Relaxed structures from a DFT study of these cases:
- rutile TiO2 with 3 Ga for Ti and 1 interstitial Ga in 16 formula units; lowest arrangement found, stress-free
- anatase TiO2 with 3 Ga for Ti and 1 interstitial Ga in 16 formula units; lowest arrangement found, stress-free

They can include metastable forms, forms that only their symmetry keeps from distorting, and reference structures, such as a clean host or a free molecule. Many lattices were held, and may come from another functional. Learned potentials proposed many of the starting structures, and made any amorphous part.

A crystal, started in the rutile structure (4 Ga, 32 O and 13 Ti atoms), loosely relaxed in PBEsol with the lattice free:
49
Lattice="4.6653 4.563 5.8734 4.661 4.5687 -5.8744 -4.7659 4.669 -5.8779" pbc="T T T"
O 0.667 8.26 -10.416
Ti -0.012 9.183 -8.931
O 1.371 10.513 -8.806
Ti 2.11 6.939 -7.376
Ti -2.236 6.966 -7.395
O 0.795 8.253 -7.384
Ga -0.091 4.674 -5.873
Ti 4.611 4.991 -5.892
O 1.402 5.988 -5.875
O 3.192 7.734 -5.881
Ga -0.097 9.169 -5.878
O 1.294 10.594 -5.88
Ga 4.582 11.485 -5.864
O 3.862 10.15 -4.536
O 0.795 3.695 -4.367
O -0.932 5.57 -4.362
Ga -2.337 6.942 -4.396
Ti 2.115 6.938 -4.384
O 0.803 8.261 -4.372
O 3.765 5.543 -4.334
O 5.538 8.2 -4.334
O 3.21 3.181 -2.998
O 3.156 7.861 -2.965
Ti 4.565 9.288 -3.047
O 6.082 10.563 -2.987
O -1.516 3.292 -2.911
Ti -0.135 4.764 -2.892
O 1.42 6.008 -2.896
O 1.371 10.549 -2.918
Ti -0.125 9.065 -2.838
O 0.882 3.63 -1.562
O 3.807 5.484 -1.516
Ti 2.592 6.801 -1.505
Ti 6.684 6.95 -1.479
O 5.465 8.262 -1.501
O 3.733 10.137 -1.524
O -0.79 5.566 -1.327
O 0.665 8.259 -1.322
O 1.425 1.453 -0.015
O 3.234 3.199 -0.032
Ti 0.081 4.181 -0.037
O 1.512 5.932 -0.002
O 3.204 7.797 -0.004
O 7.759 7.785 -0.006
O 3.81 5.479 1.508
Ti 2.599 6.802 1.498
Ti 6.663 6.915 1.519
O 3.233 3.172 3.016
O 3.755 5.536 4.326

A crystal, started in the rutile structure (4 Ga, 32 O and 13 Ti atoms), loosely relaxed in PBEsol with the lattice free:
49
Lattice="4.7351 4.6483 5.8735 4.7352 4.6334 -5.8621 -4.6838 4.5823 -5.862" pbc="T T T"
O 0.908 8.253 -10.287
Ti 0.35 9.243 -8.83
O 1.579 10.621 -8.811
Ti -2.354 6.483 -7.33
Ti 2.331 6.817 -7.31
O 1.003 8.271 -7.338
O 1.518 5.969 -5.853
Ga 0.066 4.599 -5.843
Ti 4.607 4.7 -5.786
O -3.218 5.931 -5.788
O 3.237 7.849 -5.83
Ti 4.478 9.192 -5.837
Ga 0.262 9.295 -5.846
O 1.602 10.674 -5.824
O -0.835 5.612 -4.391
Ti -2.196 6.992 -4.437
O 0.918 8.22 -4.379
O 5.628 8.339 -4.438
O 3.923 10.211 -4.365
O 0.918 3.72 -4.326
O 3.872 5.539 -4.339
Ti 2.23 6.91 -4.323
O -1.494 3.204 -2.961
O 3.302 7.906 -2.994
Ti 4.851 9.217 -3.012
O 1.52 10.574 -2.996
Ti -0.264 4.535 -2.946
O 6.25 10.602 -2.927
O 3.142 3.282 -2.793
O 1.616 5.97 -2.798
O 0.796 3.663 -1.469
Ga 2.399 4.616 -1.497
O -0.898 5.54 -1.468
O 3.963 5.596 -1.466
O 5.654 8.318 -1.476
O 3.851 10.081 -1.463
Ti 7.061 7.066 -1.427
Ti 2.435 7.337 -1.448
O 0.974 8.39 -1.445
O 3.123 3.28 -0.124
O 1.625 5.949 -0.129
O 7.984 7.933 0.012
O 3.299 7.896 0.09
O 3.843 5.546 1.436
Ti 2.459 6.741 1.39
Ti 7.023 7.109 1.526
O 3.233 3.271 2.932
Ga 4.683 4.635 2.928
O 3.839 5.602 4.429

A crystal, started in the rutile structure (4 Ga, 32 O and 13 Ti atoms), loosely relaxed in PBEsol with the lattice free:
49
Lattice="4.5969 4.681 5.8657 4.5936 4.692 -5.8717 -4.627 4.7221 -5.8743" pbc="T T T"
O 0.987 8.58 -10.124
Ga 2.286 9.409 -8.788
O 0.93 8.633 -7.461
Ti 2.355 6.76 -7.319
Ti -2.337 6.921 -7.283
Ti 0.048 9.395 -5.964
O -1.365 7.929 -5.896
O 3.167 7.885 -5.92
Ga 4.481 9.401 -5.948
O 3.233 12.59 -5.852
Ga -4.542 4.682 -5.82
Ti -0.121 4.726 -5.779
O 1.303 6.172 -5.849
O 0.942 3.804 -4.467
Ti 2.352 7.11 -4.458
Ti 2.335 11.579 -4.465
O 3.618 5.589 -4.441
O 0.901 8.519 -4.416
O 5.489 8.552 -4.445
O 3.593 10.26 -4.428
O -1.001 5.462 -4.296
O 5.909 6.258 -2.953
O 3.198 7.923 -2.951
Ti 0.007 9.413 -3.019
O -1.351 3.117 -2.916
O 3.149 3.216 -2.949
Ti 0.38 4.647 -2.915
Ti 4.206 4.695 -2.944
O 1.432 6.144 -2.935
Ga 4.532 9.39 -2.936
O 5.935 10.804 -2.942
O -1.02 5.504 -1.636
Ti 2.24 7.21 -1.456
O 0.92 8.518 -1.493
O 0.972 3.77 -1.438
O 3.617 5.56 -1.415
Ti 6.858 7.289 -1.449
O 5.507 8.516 -1.437
O 3.613 10.263 -1.441
O 1.387 1.478 0.04
O 5.972 6.138 -0.045
O 1.301 6.197 -0.032
O 3.18 7.912 0.021
Ti 2.176 2.612 1.429
O 3.67 5.552 1.442
Ti 2.213 6.842 1.424
O 3.216 3.276 2.916
O 5.952 6.113 2.933
O 3.665 5.497 4.414

A crystal, started in the rutile structure (4 Ga, 32 O and 13 Ti atoms), loosely relaxed in PBEsol with the lattice free:
49
Lattice="4.6402 4.7318 5.868 4.6452 4.7322 -5.8721 -4.5857 4.6773 -5.8683" pbc="T T T"
O 0.971 8.463 -10.275
O -1.364 7.872 -8.775
Ti 0.01 9.099 -8.77
O 1.046 8.532 -7.355
Ti 2.309 11.66 -7.411
Ti 2.527 7.066 -7.271
O 1.367 6.157 -5.951
O -1.31 7.925 -5.953
O 3.283 12.604 -5.908
Ti 4.65 13.836 -5.912
O 3.312 7.838 -5.729
O 0.97 3.812 -4.424
O 3.673 5.49 -4.406
O -0.815 5.597 -4.418
Ti 1.927 7.023 -4.421
Ti -1.86 7.075 -4.419
Ga 4.649 7.059 -4.392
O 0.877 8.487 -4.407
O 5.614 8.652 -4.413
O 3.742 10.36 -4.411
O 5.981 6.31 -3.064
O 3.317 7.845 -3.076
O -1.34 3.195 -2.936
Ga 0.022 4.653 -2.922
O 1.366 6.171 -2.87
O -1.312 7.915 -2.862
Ti 4.721 9.714 -2.914
O 6.071 10.937 -2.922
Ti 2.49 7.037 -1.568
O -0.987 5.546 -1.463
O 3.721 5.626 -1.536
O 1.051 8.534 -1.452
O 5.566 8.555 -1.523
Ti 2.122 2.391 -1.409
O 0.912 3.802 -1.408
O 3.705 10.274 -1.445
Ti 4.678 9.317 -0.09
Ga 4.631 4.763 -0.038
Ti 0.094 4.978 -0.015
O 1.424 6.208 -0.027
O 6.001 6.22 -0.007
O 3.315 7.936 -0.005
O 1.339 1.585 0.139
O 3.682 5.614 1.463
Ti 2.516 7.027 1.479
Ti 6.802 7.082 1.463
O 6.007 6.218 2.933
Ga 4.632 4.756 2.964
O 3.726 5.625 4.462

A crystal, started in the rutile structure (4 Ga, 32 O and 13 Ti atoms), relaxed in PBEsol with the lattice free:
49
Lattice="4.752 4.656 5.87 4.7481 4.6528 -5.8644 -4.6739 4.5748 -5.8675" pbc="T T T"
O 0.93 8.328 -10.271
Ti 0.181 9.245 -8.774
O 1.51 10.598 -8.765
Ga -2.358 6.829 -7.407
O 0.908 8.327 -7.3
Ti 2.422 7.062 -7.236
Ti 2.368 11.464 -7.223
O 1.464 5.971 -5.955
Ti -4.517 4.64 -5.903
O -3.233 5.937 -5.893
O 1.642 10.567 -5.757
O 3.123 7.92 -5.734
O 0.891 3.793 -4.405
O -0.893 5.532 -4.407
O 3.808 5.515 -4.413
Ti 2.285 6.533 -4.404
O 0.804 8.258 -4.413
O 5.666 8.361 -4.401
O 3.977 10.223 -4.401
Ga 2.373 9.272 -4.346
O 3.126 7.902 -3.068
O 1.607 10.577 -3.1
O -1.492 3.253 -2.908
O 3.276 3.332 -2.905
Ti -0.155 4.578 -2.894
O 1.458 5.97 -2.86
Ti 5.053 9.37 -2.895
O 6.279 10.686 -2.896
Ti 2.411 7.049 -1.558
O 0.847 3.665 -1.497
O 3.836 5.629 -1.489
O 0.916 8.338 -1.512
O 3.897 10.157 -1.518
O -0.879 5.52 -1.434
O 5.616 8.302 -1.444
O 7.979 7.951 -0.063
O 3.18 3.254 -0.037
Ti 4.404 4.562 -0.03
Ti 0.296 4.693 -0.03
O 1.509 6.033 -0.044
O 3.26 7.904 -0.038
Ti 4.567 9.264 -0.036
Ga 2.315 2.295 1.47
O 3.777 5.569 1.453
Ga 2.385 6.984 1.46
Ti 7.149 7.392 1.499
O 3.202 3.266 2.968
Ti 4.424 4.606 2.961
O 3.846 5.641 4.422

A crystal, started in the rutile structure (4 Ga, 32 O and 13 Ti atoms), relaxed in r2SCAN+rVV10 with the lattice free:
49
Lattice="4.7296 4.6315 5.8856 4.7251 4.6272 -5.8787 -4.6661 4.5642 -5.8822" pbc="T T T"
O 0.912 8.28 -10.295
Ti 0.164 9.201 -8.798
O 1.495 10.549 -8.791
Ga -2.366 6.808 -7.421
Ti 2.403 7.029 -7.265
O 0.89 8.286 -7.318
Ti 2.344 11.42 -7.25
O 1.453 5.939 -5.962
Ti -4.512 4.619 -5.916
O -3.226 5.914 -5.905
O 3.11 7.895 -5.75
O 1.614 10.518 -5.77
O 0.876 3.77 -4.415
O -0.898 5.525 -4.416
O 3.793 5.49 -4.421
Ti 2.274 6.508 -4.414
O 0.789 8.221 -4.425
O 5.633 8.309 -4.409
Ga 2.351 9.233 -4.37
O 3.947 10.183 -4.411
O 3.111 7.879 -3.076
O 1.584 10.52 -3.104
O -1.498 3.248 -2.921
O 3.251 3.315 -2.906
Ti -0.157 4.571 -2.904
O 1.447 5.939 -2.872
Ti 5.008 9.315 -2.904
O 6.243 10.627 -2.902
Ti 2.395 7.019 -1.551
O 0.834 3.636 -1.5
O 3.822 5.61 -1.494
O 0.899 8.298 -1.514
O 3.864 10.122 -1.518
O -0.883 5.505 -1.437
O 5.576 8.254 -1.447
O 7.941 7.917 -0.057
O 3.16 3.244 -0.036
Ti 4.387 4.548 -0.028
Ti 0.282 4.657 -0.03
O 1.501 5.998 -0.043
O 3.231 7.876 -0.032
Ti 4.54 9.237 -0.035
Ga 2.307 2.285 1.471
O 3.757 5.553 1.459
Ga 2.364 6.952 1.465
Ti 7.11 7.351 1.504
O 3.183 3.255 2.976
Ti 4.414 4.595 2.967
O 3.831 5.623 4.434

A crystal, started in the rutile structure (4 Ga, 32 O and 13 Ti atoms), relaxed in LDA with the lattice free:
49
Lattice="4.6859 4.5891 5.8342 4.6811 4.5855 -5.8276 -4.6304 4.5306 -5.8314" pbc="T T T"
O 0.893 8.206 -10.204
Ti 0.142 9.118 -8.721
O 1.468 10.463 -8.718
Ga -2.356 6.75 -7.355
O 0.882 8.221 -7.25
Ti 2.385 6.972 -7.206
Ti 2.309 11.322 -7.201
Ti -4.486 4.577 -5.861
O -3.207 5.867 -5.85
O 1.434 5.889 -5.922
O 3.082 7.832 -5.695
O 1.59 10.429 -5.715
O 0.872 3.743 -4.379
O 3.75 5.439 -4.383
O -0.89 5.485 -4.377
Ti 2.24 6.459 -4.376
O 0.774 8.138 -4.386
O 5.573 8.236 -4.371
O 3.907 10.113 -4.372
Ga 2.325 9.153 -4.327
O 3.085 7.813 -3.052
O 1.548 10.429 -3.076
O -1.484 3.222 -2.9
O 3.222 3.283 -2.878
Ti -0.15 4.538 -2.881
Ti 4.948 9.229 -2.876
O 6.18 10.534 -2.87
O 1.428 5.888 -2.837
O 0.825 3.605 -1.49
O 3.785 5.562 -1.483
Ti 2.375 6.961 -1.532
O 0.889 8.231 -1.505
O 3.819 10.033 -1.51
O -0.885 5.458 -1.422
O 5.522 8.18 -1.43
O 7.87 7.849 -0.069
O 3.134 3.217 -0.038
Ti 4.359 4.512 -0.028
Ti 0.262 4.615 -0.031
O 1.478 5.948 -0.048
O 3.202 7.807 -0.027
Ti 4.503 9.16 -0.032
O 3.725 5.504 1.446
Ga 2.288 2.271 1.457
Ga 2.334 6.884 1.452
Ti 7.052 7.278 1.478
Ti 4.385 4.563 2.945
O 3.156 3.225 2.955
O 3.795 5.575 4.4
